Relaxed structures: amorphous Al54K25Si16Sr5 oxide

A learned potential made each cell by melting and quenching, and DFT then relaxed it at 0 K.

A cell of the glass, with its volume free (Al23K11O56Si7Sr2), relaxed in r2SCAN+rVV10:
99
Lattice="11.3975 0 0 0 11.3975 0 0 0 11.3975" pbc="T T T"
O 5.89 6.786 0.002
K 5.561 10.23 0.035
Si 3.31 2.04 0.381
Al 2.554 5.131 0.474
O 11.036 2.602 0.619
Al 9.965 1.251 0.683
K 8.703 4.982 0.654
O 3.161 3.532 0.832
O 6.168 3.133 1.095
K 1.846 10.696 1.143
O 10.602 11.084 1.077
O 0.969 5.062 1.25
Si 10.137 9.509 1.218
O 3.702 6.083 1.352
Si 5.152 6.784 1.462
O 3.84 1.039 1.566
O 0.085 8.702 1.694
O 8.716 1.764 1.886
Al 0.454 3.483 1.876
O 4.882 8.29 2.004
Al 7.047 2.321 2.267
O 8.95 9.273 2.27
O 6.134 5.919 2.433
O 1.512 2.59 2.885
O 10.522 3.977 2.94
O 6.086 1.077 3.025
O 8.896 6.387 3.011
Si 4.483 0.736 3.067
K 4.345 4.198 3.135
Al 9.412 2.737 3.276
O 7.784 3.61 3.377
Al 7.491 5.438 3.408
Al 3.973 8.831 3.436
Al 0.605 9.114 3.392
O 4.205 10.592 3.386
Sr 0.087 6.078 3.47
Al 9.038 8.07 3.584
O 2.239 8.468 3.554
O 0.595 10.81 3.678
O 3.814 1.687 4.202
O 10.708 8.224 4.209
K 8.047 11.025 4.225
O 9.973 1.591 4.426
Al 2.232 2.437 4.408
O 7.651 8.525 4.511
Al 11.304 0.495 4.795
O 4.748 8.253 4.919
O 6.79 5.807 5.004
O 2.522 4.002 5.217
Al 6.344 7.726 5.261
O 1.261 1.464 5.547
O 9.262 6.083 5.935
O 0.602 5.7 5.994
K 2.407 7.883 6.2
K 3.67 10.995 6.157
O 10.59 10.979 6.156
K 9.885 3.361 6.417
Si 7.714 5.958 6.392
Si 1.835 4.739 6.507
O 6.978 7.319 6.893
Al 10.657 6.402 6.97
Al 1.413 1.851 7.282
O 10.964 8.023 7.33
Al 11.282 9.682 7.254
O 1.173 3.597 7.435
O 7.638 4.676 7.381
O 2.908 5.591 7.357
K 4.982 3.794 7.539
O 1.567 10.074 7.457
Al 10.039 0.466 7.623
O 8.577 1.329 7.775
O 2.983 1.56 7.954
O 11.361 1.473 8.133
O 10.246 5.498 8.443
O 10.147 10.344 8.511
K 8.287 8.513 8.826
Al 8.631 4.902 8.852
Al 3.178 6.356 8.967
O 4.94 6.383 9.003
O 2.514 7.941 9.027
Al 2.165 9.637 9.088
Al 3.241 0.909 9.528
Al 8.489 1.779 9.462
O 3.563 10.622 9.551
O 9.035 3.445 9.711
O 7.676 6.107 9.718
Sr 0.255 3.465 9.777
Si 6.07 5.889 10.028
O 5.91 4.275 10.06
O 2.33 5.362 10.163
O 0.857 10.048 10.192
Al 10.592 10.554 10.223
O 7.012 1.489 10.261
O 9.688 0.775 10.387
O 4.435 1.883 10.544
K 0.307 7.347 10.49
Al 5.988 2.734 10.831
O 2.106 1.433 10.859
O 9.725 9.204 11.058

A cell of the glass, with its volume free (Al23K11O56Si7Sr2), relaxed in r2SCAN+rVV10:
99
Lattice="11.3327 0 0 0 11.3327 0 0 0 11.3327" pbc="T T T"
O 2.699 2.619 0
Al 1.021 10.411 0.147
Si 1.066 2.553 0.227
Al 4.139 3.823 0.303
O 6.299 7.674 0.41
O 2.747 11.068 0.432
Al 6.058 1.904 0.807
O 10.851 6.326 0.888
O 4.176 5.466 0.991
Sr 9.724 8.768 1.017
O 7.067 5.247 1.296
O 4.271 9.02 1.278
Al 5.673 6.291 1.377
O 4.831 2.893 1.608
K 9.042 2.912 1.711
Al 5.958 8.904 1.741
O 7.603 9.677 1.681
O 0.877 3.012 1.782
O 0.458 10.144 1.84
O 7.045 1.229 2.104
Al 10.835 6.052 2.636
O 5.704 7.42 2.838
Al 7.28 11.011 2.772
O 10.442 1.074 2.921
Sr 2.997 10.006 2.949
K 2.967 4.503 3.049
O 5.637 10.328 3.119
Si 0.089 11.118 3.084
Al 0.508 2.161 3.243
O 10.295 7.679 3.271
O 9.954 4.731 3.384
O 1.457 0.632 3.485
O 2.853 7.41 3.51
O 0.79 5.774 3.918
K 7.838 6.139 3.905
K 5.225 2.046 4.07
Al 4.483 7.434 4.138
O 10.878 10.134 4.228
O 7.84 10.869 4.468
Si 10.627 8.563 4.612
O 0.57 3.123 4.685
Al 1.768 6.948 4.791
Al 10.935 4.779 4.929
O 5.006 5.921 4.925
O 4.242 9.042 4.935
Al 5.763 10.078 4.861
O 0.596 8.074 5.425
O 9.317 8.665 5.555
O 3.357 3.911 5.707
O 6.822 8.944 5.682
Si 8.176 9.864 5.777
O 4.981 11.276 5.898
Al 1.703 3.341 6.099
Si 4.015 5.38 6.118
O 9.772 5.541 6.069
O 2.805 6.466 6.135
Al 3.875 10.018 6.479
K 9.985 1.423 6.615
O 0.723 4.683 6.594
K 7.361 6.632 6.941
O 1.867 1.876 6.954
O 2.332 10.59 7.02
O 8.505 10.651 7.105
O 4.922 5.202 7.449
O 4.404 8.744 7.496
Al 10.628 5.091 7.582
Si 1.85 0.553 7.895
K 4.665 2.352 7.898
O 9.903 3.615 8.112
K 1.817 7.947 8.133
O 0.335 0.3 8.436
K 10.021 8.863 8.369
Si 4.983 8.456 8.948
O 10.898 6.138 9.018
O 6.617 8.274 8.964
O 2.88 0.823 9.121
Al 5 5.475 9.191
O 4.281 7.055 9.467
K 7.154 11.298 9.498
Al 9.944 3.217 9.773
O 6.69 5.637 9.828
Al 10.788 0.471 9.945
O 9.476 1.551 9.95
O 4.36 4.084 9.941
O 4.585 9.688 9.897
Al 7.193 7.31 10.304
O 8.907 7.382 10.509
O 0.22 3.462 10.554
Al 10.082 6.055 10.6
O 10.739 10.207 10.642
O 9.138 4.543 10.693
Al 3.438 1.017 10.761
O 1.842 8.928 10.867
O 5.131 0.977 10.98
O 7.041 2.861 11.079
Al 7.4 4.513 11.073
K 2.031 6.353 11.073
Al 3.47 9.506 11.19
O 0.615 0.995 11.252

A cell of the glass, with its volume free (Al24K10O57Si7Sr2), relaxed in r2SCAN+rVV10:
100
Lattice="11.4414 0 0 0 11.4414 0 0 0 11.4414" pbc="T T T"
O 3.524 4.33 0.126
K 0.982 5.911 0.124
O 8.578 3.984 0.249
O 3.356 1.489 0.276
O 1.021 3.177 0.394
Si 11.319 2.047 0.543
O 8.112 1.131 0.582
K 6.085 2.918 0.578
Al 2.199 9.164 0.563
Al 8.195 10.836 0.598
O 3.162 7.656 0.724
O 0.457 0.579 0.802
Al 4.425 0.308 0.887
Al 2.677 2.928 0.875
Al 4.629 8.629 0.889
O 3.691 10.137 1.083
O 9.704 10.237 1.224
O 6.957 9.788 1.417
O 0.831 9.286 1.559
Al 9.506 4.153 1.68
Al 11.282 10.688 1.754
O 10.455 2.559 1.9
O 10.632 5.442 2.063
O 5.411 7.939 2.307
Sr 3.669 5.908 2.396
O 5.149 1.085 2.455
O 2.968 3.048 2.615
Si 6.795 8.777 2.665
O 5.422 4.209 2.853
O 7.896 7.688 2.997
K 10.384 8.192 3.076
Al 4.591 2.742 3.182
O 8.791 3.868 3.27
Al 0.084 5.24 3.548
O 1.582 6.103 3.549
O 11.383 11.156 3.451
Al 10.01 2.682 3.69
Sr 7.122 5.508 3.801
Al 5.452 11.394 3.796
O 6.511 9.901 3.878
O 3.944 10.74 4.136
K 2.013 1.043 4.201
O 11.381 3.623 4.372
O 9.171 10.261 4.583
Si 10.381 11.306 4.691
O 9.787 1.365 4.761
O 4.73 2.208 4.9
O 2.985 7.886 4.954
Al 1.362 7.045 5.1
O 6.59 0.541 5.178
O 11.117 6.011 5.169
Al 7.589 10.411 5.208
Al 3.525 9.537 5.256
O 0.427 8.571 5.363
O 7.126 3.22 5.479
Si 6.102 2.03 5.772
Al 11.081 4.431 6.007
O 11.193 11.042 6.115
O 7.661 5.967 6.171
O 2.287 10.368 6.194
O 4.756 8.83 6.317
K 3.312 3.838 6.392
Si 0.8 9.776 6.388
Al 8.006 4.288 6.541
O 4.797 5.952 6.486
O 2.075 6.379 6.643
Al 3.674 7.294 6.595
O 7.539 9.532 6.643
O 9.613 3.859 6.676
K 9.581 7.832 6.653
O 0.763 4.153 7.281
Al 6.3 6.075 7.284
O 5.834 2.047 7.402
Al 6.065 9.16 7.421
O 0.627 9.265 7.912
K 10.631 1.917 7.975
O 6.845 4.428 7.962
Al 1.531 5.495 8.11
O 6.228 7.541 8.276
O 3.399 7.834 8.429
O 5.552 10.24 8.624
Si 6.341 3.007 8.673
O 2.828 4.663 8.968
Al 1.691 8.278 8.963
O 0.859 6.736 9.128
K 3.439 0.191 9.249
O 7.589 2.424 9.482
Al 4.84 7.566 9.459
O 5.029 3.346 9.568
Si 4.023 4.605 10.036
O 4.937 5.932 10.035
K 10.717 10.375 10.075
Al 6.255 10.239 10.192
O 1.845 9.349 10.317
O 7.98 10.102 10.422
O 10.364 2.052 10.65
O 5.451 8.612 10.762
Al 8.64 2.362 10.938
O 5.585 0.09 11.096
K 8.029 7.523 11.322

A cell of the glass, with its volume free (Al23K11O56Si7Sr2), relaxed in r2SCAN+rVV10:
99
Lattice="11.4295 0 0 0 11.4295 0 0 0 11.4295" pbc="T T T"
O 3.859 2.275 0.066
O 0.713 10.171 0.26
O 6.437 5.316 0.446
Al 10.517 10.829 0.396
K 10.983 3.494 0.636
K 5.452 9.905 0.663
O 9.33 9.6 0.874
O 3.07 11.155 0.896
Al 5.02 6.285 0.966
O 3.7 5.118 1.059
Si 9.9 8.096 1.114
K 1.445 6.524 1.164
O 10.458 0.794 1.415
Al 3.27 1.363 1.473
O 8.8 6.97 1.625
Al 1.851 10.099 1.62
O 1.742 2.179 1.809
K 6.312 2.839 1.827
O 11.11 8.293 2.171
O 2.611 8.645 2.154
Al 0.376 1.271 2.365
O 5.107 7.147 2.455
O 4.321 1.249 2.884
O 1.149 11.171 2.967
Al 4.032 8.36 3.138
O 5.013 9.818 3.239
K 9.129 10.737 3.434
K 7.338 5.976 3.534
K 3.41 3.954 3.554
O 11.075 2.107 3.689
Al 11.045 7.821 3.801
O 0.375 6.253 3.981
Al 4.62 11.334 3.962
O 6.185 3.553 4.298
O 9.486 7.889 4.565
Al 1.423 0.057 4.661
O 3.599 7.911 4.804
O 0.683 8.797 4.824
O 3.103 10.943 4.989
Al 0.325 2.75 5.091
O 5.934 0.076 5.152
O 1.149 4.223 5.394
K 6.19 8.629 5.429
O 1.642 1.643 5.488
Si 0.558 5.702 5.484
O 11.239 11.147 5.494
Al 2.128 8.105 5.613
Si 5.757 3.334 5.805
O 8.475 0.42 5.939
O 4.175 2.936 6.023
O 10.458 5.662 6.214
Al 9.486 7.314 6.202
Si 6.902 0.585 6.326
O 10.42 2.636 6.286
Al 0.077 9.587 6.348
Al 10.097 0.856 6.385
O 1.526 6.642 6.387
O 6.545 2.137 6.702
O 5.999 4.692 6.694
O 7.894 6.946 6.736
Al 3.245 10.523 6.711
Al 2.827 2.093 6.753
O 1.816 9.455 6.901
O 10.417 8.496 7.13
Al 10.174 4.137 7.269
O 4.55 9.571 7.296
Al 7.229 5.568 7.52
O 3.215 0.58 7.573
K 3.596 5.361 7.605
O 6.648 11.117 7.704
O 10.695 0.255 7.894
O 8.588 4.51 7.95
O 2.451 3.014 8.156
O 11.377 4.317 8.449
Si 5.511 10.159 8.462
O 6.338 6.061 9.026
K 0.3 6.816 9.047
O 6.287 8.816 8.992
Sr 4.98 2.016 9.064
O 9.43 2.244 9.091
K 8.91 9.413 9.089
Al 1.144 3.354 9.237
Si 10.501 1.068 9.298
Al 8.544 3.64 9.546
O 4.826 10.972 9.651
O 0.494 1.74 9.764
O 6.881 3.284 9.84
O 4.386 4.349 9.885
Si 6.323 7.485 9.927
Sr 2.31 11.416 10.084
Al 6.009 4.712 10.286
O 9.971 11.368 10.287
O 7.793 7.496 10.534
O 1.664 4.211 10.664
O 9.07 4.71 10.801
O 5.074 7.421 10.95
Al 3.304 3.966 11.218
O 10.357 7.271 11.197
Al 8.735 6.294 11.39

A cell of the glass, with its volume free (Al23K11O56Si7Sr2), relaxed in r2SCAN+rVV10:
99
Lattice="11.4792 0 0 0 11.4792 0 0 0 11.4792" pbc="T T T"
Al 0.423 3.533 0.05
Al 6.547 10.837 0.314
O 4.907 10.029 0.441
Al 10.865 0.749 0.507
O 11.299 6.564 0.619
Al 9.938 5.387 0.75
O 0.438 10.935 1.003
K 4.43 2.213 1.112
Al 1.393 7.33 1.076
O 6.859 0.707 1.357
O 2.448 6.017 1.538
O 10.104 1.662 1.772
O 0.573 3.811 1.832
K 8.408 8.122 1.963
O 9.434 5.318 2.418
O 1.348 8.414 2.428
Al 1.69 4.946 2.648
Al 11.249 2.479 2.713
Sr 3.965 9.818 2.814
Al 6.785 0.159 3.003
K 7.802 3.216 3.021
O 6.626 9.891 3.025
O 0.994 1.51 3.401
O 5.119 0.593 3.489
K 11.171 10.673 3.466
O 0.563 5.837 3.726
O 2.527 3.9 3.806
O 5.136 3.222 3.859
Al 10.385 5.212 3.873
Al 0.84 7.661 3.919
O 7.87 0.93 4.082
O 10.604 7.96 4.15
O 10.512 3.368 4.163
O 4.24 6.206 4.177
Al 4.081 4.524 4.462
Si 4.88 1.766 4.596
Al 1.946 2.351 4.557
O 7.748 7.797 4.595
Al 6.695 9.2 4.658
O 3.347 1.524 5.043
O 2.113 8.155 4.995
O 4.983 8.796 4.969
Al 3.735 7.545 5.202
Al 9.329 7.593 5.23
O 9.486 5.659 5.436
O 10.085 1.001 5.58
Si 10.778 2.455 5.596
Al 8.32 0.391 5.662
O 7.483 10.297 5.816
O 0.865 2.486 5.925
O 5.709 1.656 5.971
O 7.619 3.837 6.149
K 6.424 6.277 6.111
O 4.12 4.344 6.197
Si 8.971 4.554 6.646
O 10.149 3.436 6.755
O 9.649 8.267 6.756
O 3.74 6.931 6.867
Al 6.875 2.437 6.997
O 7.951 1.083 7.258
Si 3.853 5.407 7.373
K 3.654 0.814 7.48
O 8.854 5.209 8.102
K 2.041 8.724 8.213
Sr 6.731 10.36 8.209
K 10.589 0.703 8.296
O 2.659 4.949 8.333
O 5.224 5.429 8.315
Si 9.343 8.283 8.306
O 6.272 2.958 8.539
K 0.092 4.984 8.494
O 7.907 7.583 8.728
O 9.168 9.828 8.838
O 10.602 7.494 9.035
O 2.263 2.118 9.097
O 4.234 10.005 9.137
Si 5.713 4.236 9.334
Al 8.133 6.015 9.532
Al 2.757 3.705 9.593
O 1.024 10.869 9.748
Al 1.804 0.89 10.245
O 4.428 3.833 10.245
O 6.892 4.962 10.192
O 5.921 0.124 10.279
Si 4.449 10.82 10.499
Al 9.222 10.187 10.585
O 1.631 4.384 10.697
O 9.691 0.346 10.764
K 8.022 2.3 10.796
K 3.931 6.67 10.785
Al 10.554 7.458 10.774
O 3.303 0.379 11.001
O 9.054 6.448 11.026
O 1.61 8.32 11.112
O 0.623 1.812 11.236
O 10.25 4.009 11.24
O 10.494 9.13 11.191
Al 0.712 9.847 11.166
O 7.773 9.722 11.37

A cell of the glass, with its volume free (Al23K11O55Si6Sr3), relaxed in r2SCAN+rVV10:
98
Lattice="11.4902 0 0 0 11.4902 0 0 0 11.4902" pbc="T T T"
O 9.819 8.173 0.236
O 4.955 2.692 0.448
Al 9.124 3.244 0.424
O 9.41 1.557 0.686
O 7.509 3.833 0.883
O 6.991 7.013 0.869
Al 3.299 2.311 1.094
O 10.122 4.34 1.334
K 1.734 10.709 1.314
K 1.074 5.619 1.412
O 8.835 10.291 1.354
Al 7.141 5.479 1.624
O 3.851 6.543 1.566
Al 6.165 3.009 1.669
Al 9.615 0.297 1.87
O 2.957 3.817 1.898
Sr 5.311 8.544 1.964
O 3.627 0.97 2.107
O 5.745 4.602 2.325
Al 4.043 5.057 2.499
Sr 9.383 8.051 2.523
O 11.209 0.043 2.552
O 6.362 1.712 2.846
O 8.27 5.914 2.869
Al 9.514 4.657 2.954
Al 4.831 0.687 3.295
O 9.01 0.651 3.566
O 5.072 10.463 3.561
O 10.817 5.506 3.723
O 8.625 3.417 3.789
Al 7.851 1.892 3.919
O 2.136 10.012 4.019
O 1.728 6.423 4.063
O 4.234 8.015 4.059
O 11.242 8.097 4.144
Al 10.787 0.579 4.186
O 4.051 5.144 4.241
K 2.185 2.938 4.292
Al 3.779 9.662 4.487
Si 0.209 6.56 4.555
Al 3.35 6.643 4.678
O 4.295 1.271 4.831
Al 0.737 9.413 4.835
O 11.441 1.863 5.08
K 6.644 5.002 5.076
O 10.95 10.579 5.255
O 7.107 1.782 5.518
Al 5.371 1.814 6.017
K 6.591 9.258 5.995
O 11.477 6.299 6.13
K 10.002 3.736 6.225
O 3.866 9.581 6.296
O 3.239 6.936 6.418
O 1.339 8.828 6.402
O 7.216 6.977 6.74
O 8.491 10.957 6.697
K 1.791 0.57 6.751
Al 10.15 10.491 6.841
Si 2.841 8.447 6.888
Al 7.656 0.925 7.049
O 4.662 3.073 6.975
O 5.904 0.862 7.519
Al 10.935 7.222 7.519
K 1.899 4.696 7.62
O 10.386 8.905 7.735
O 7.6 4.652 7.87
K 5.013 5.708 7.955
Si 7.939 6.271 7.974
O 9.563 6.299 8.023
O 8.539 1.976 8.085
O 11.129 11.262 8.092
Al 4.879 2.13 8.452
O 2.944 8.408 8.523
O 0.703 6.916 8.726
O 1.164 2.395 8.892
O 3.555 1.018 8.983
Al 7.85 3.327 8.965
Al 11.031 9.861 9.16
K 4.922 10.226 9.207
O 7.338 6.78 9.414
O 6.164 2.922 9.485
O 3.602 3.381 9.541
Si 1.728 7.887 9.531
Sr 10.463 1.462 9.674
Si 2.514 2.106 9.688
O 0.937 9.227 9.981
O 9.094 3.526 10.188
O 9.916 10.476 10.367
Al 5.013 3.767 10.542
K 10.135 5.98 10.509
O 4.978 5.442 10.697
O 2.387 7.026 10.721
Al 6.743 7.71 10.748
O 7.537 9.284 10.761
O 5.018 8.162 10.966
O 2.266 1.808 11.267
Al 4.02 6.746 11.314
Si 9.023 9.536 11.374
